Relaxed structures: Fm-3m Co(111) on Pm-3m ZrRu(110)

11 cells of Co(111) on 4 of ZrRu(110), with [2-31] along [001]; the film is strained by +4.6% and −1.9% in the plane and −1.4% along its normal. The learned potential PET-MAD placed the film on the substrate, for up to three pairs of terminations. DFT then relaxed up to 6 Å on each side of the interface, with the rest of the substrate held and the rest of the film rigid, and the same atoms of each slab alone.

The interface (Co66Ru20Zr20), relaxed in r2SCAN+rVV10:
106
Lattice="6.5082 0 0 0 9.204 0 0 0 34.56" pbc="T T F"
Zr 0.007 0 6.567
Zr 3.261 0 6.567
Zr 0.007 4.602 6.567
Zr 3.261 4.602 6.567
Ru 1.634 2.298 6.815
Ru 4.888 2.298 6.815
Ru 1.634 6.9 6.815
Ru 4.888 6.9 6.815
Zr 0.006 2.301 8.883
Zr 3.26 2.301 8.883
Ru 1.627 4.6 8.902
Ru 4.881 4.6 8.902
Zr 0.006 6.904 8.883
Zr 3.26 6.904 8.883
Ru 1.627 9.202 8.902
Ru 4.881 9.202 8.902
Zr 0 0 11.222
Zr 3.254 0 11.222
Ru 1.627 2.301 11.222
Ru 4.881 2.301 11.222
Zr 0 4.602 11.222
Zr 3.254 4.602 11.222
Ru 1.627 6.903 11.222
Ru 4.881 6.903 11.222
Ru 1.614 0.005 13.487
Ru 4.863 0.009 13.479
Zr 3.249 2.312 13.503
Zr 6.502 2.311 13.498
Ru 1.622 4.608 13.49
Ru 4.865 4.614 13.498
Zr 3.232 6.907 13.535
Zr 6.484 6.908 13.515
Ru 1.642 2.303 15.73
Ru 4.857 2.317 15.736
Ru 1.5 6.901 15.744
Zr 3.192 0.029 15.826
Zr 6.449 0.056 15.804
Zr 6.504 4.57 15.819
Ru 4.878 6.965 15.776
Zr 3.275 4.6 15.861
Co 3.223 2.204 17.924
Co 1.526 0.512 18.031
Co 5.557 1.372 18.043
Co 0.814 3.03 18.019
Co 4.99 3.88 18.075
Co 0.295 5.629 18.126
Co 4.424 6.254 18.09
Co 2.166 7.253 18.073
Co 6.273 7.953 18.074
Co 4.026 8.76 18.148
Co 2.517 4.735 18.228
Co 2.943 0.778 20.002
Co 0.568 1.605 20.023
Co 4.695 2.453 20.028
Co 2.337 3.238 20.05
Co 6.474 4.137 20.026
Co 4.081 4.941 20.09
Co 1.702 5.866 20.127
Co 5.837 6.647 20.098
Co 3.518 7.463 20.096
Co 1.156 8.32 20.05
Co 5.334 9.148 20.085
Co 6.133 2.718 22.045
Co 0.22 0.215 22.067
Co 4.356 1.047 22.052
Co 1.993 1.867 22.053
Co 3.765 3.54 22.066
Co 1.403 4.382 22.061
Co 5.544 5.221 22.067
Co 3.176 6.064 22.084
Co 0.797 6.921 22.085
Co 4.947 7.751 22.084
Co 2.583 8.588 22.06
Co 1.67 0.467 24.071
Co 5.811 1.303 24.071
Co 3.445 2.14 24.071
Co 1.078 2.977 24.071
Co 5.22 3.814 24.071
Co 2.853 4.65 24.071
Co 0.487 5.487 24.071
Co 4.628 6.324 24.071
Co 2.262 7.16 24.071
Co 6.403 7.997 24.071
Co 4.037 8.834 24.071
Co 3.05 0.746 26.064
Co 0.684 1.582 26.064
Co 4.825 2.419 26.064
Co 2.459 3.256 26.064
Co 0.092 4.093 26.064
Co 4.234 4.929 26.064
Co 1.867 5.766 26.064
Co 6.009 6.603 26.064
Co 3.642 7.439 26.064
Co 1.275 8.276 26.064
Co 5.417 9.113 26.064
Co 0.289 0.188 28.057
Co 4.431 1.024 28.057
Co 2.064 1.861 28.057
Co 6.206 2.698 28.057
Co 3.839 3.535 28.057
Co 1.473 4.371 28.057
Co 5.614 5.208 28.057
Co 3.248 6.045 28.057
Co 0.881 6.882 28.057
Co 5.023 7.718 28.057
Co 2.656 8.555 28.057

The strained slab of Fm-3m Co(111) alone (Co66), relaxed in r2SCAN+rVV10:
66
Lattice="6.5082 0 0 0 9.204 0 0 0 23.04" pbc="T T F"
Co 1.459 0.536 6.564
Co 5.6 1.373 6.564
Co 3.234 2.21 6.564
Co 0.867 3.046 6.564
Co 5.009 3.883 6.564
Co 2.642 4.72 6.564
Co 0.275 5.557 6.564
Co 4.417 6.393 6.564
Co 2.05 7.23 6.564
Co 6.192 8.067 6.564
Co 3.825 8.903 6.564
Co 2.874 0.808 8.491
Co 0.507 1.645 8.491
Co 4.649 2.482 8.491
Co 2.282 3.318 8.491
Co 6.423 4.155 8.491
Co 4.057 4.992 8.491
Co 1.69 5.829 8.491
Co 5.832 6.665 8.491
Co 3.465 7.502 8.491
Co 1.099 8.339 8.491
Co 5.24 9.175 8.491
Co 0.133 0.236 10.517
Co 4.274 1.073 10.517
Co 1.908 1.91 10.517
Co 6.049 2.746 10.517
Co 3.683 3.583 10.517
Co 1.316 4.42 10.517
Co 5.458 5.257 10.517
Co 3.091 6.093 10.517
Co 0.724 6.93 10.517
Co 4.866 7.767 10.517
Co 2.499 8.604 10.517
Co 1.527 0.511 12.516
Co 5.668 1.347 12.516
Co 3.302 2.184 12.516
Co 0.935 3.021 12.516
Co 5.077 3.858 12.516
Co 2.71 4.694 12.516
Co 0.344 5.531 12.516
Co 4.485 6.368 12.516
Co 2.119 7.205 12.516
Co 6.26 8.041 12.516
Co 3.894 8.878 12.516
Co 2.908 0.79 14.509
Co 0.541 1.626 14.509
Co 4.682 2.463 14.509
Co 2.316 3.3 14.509
Co 6.457 4.136 14.509
Co 4.091 4.973 14.509
Co 1.724 5.81 14.509
Co 5.866 6.647 14.509
Co 3.499 7.483 14.509
Co 1.133 8.32 14.509
Co 5.274 9.157 14.509
Co 0.146 0.232 16.502
Co 4.288 1.069 16.502
Co 1.921 1.905 16.502
Co 6.063 2.742 16.502
Co 3.696 3.579 16.502
Co 1.33 4.415 16.502
Co 5.471 5.252 16.502
Co 3.105 6.089 16.502
Co 0.738 6.926 16.502
Co 4.88 7.762 16.502
Co 2.513 8.599 16.502
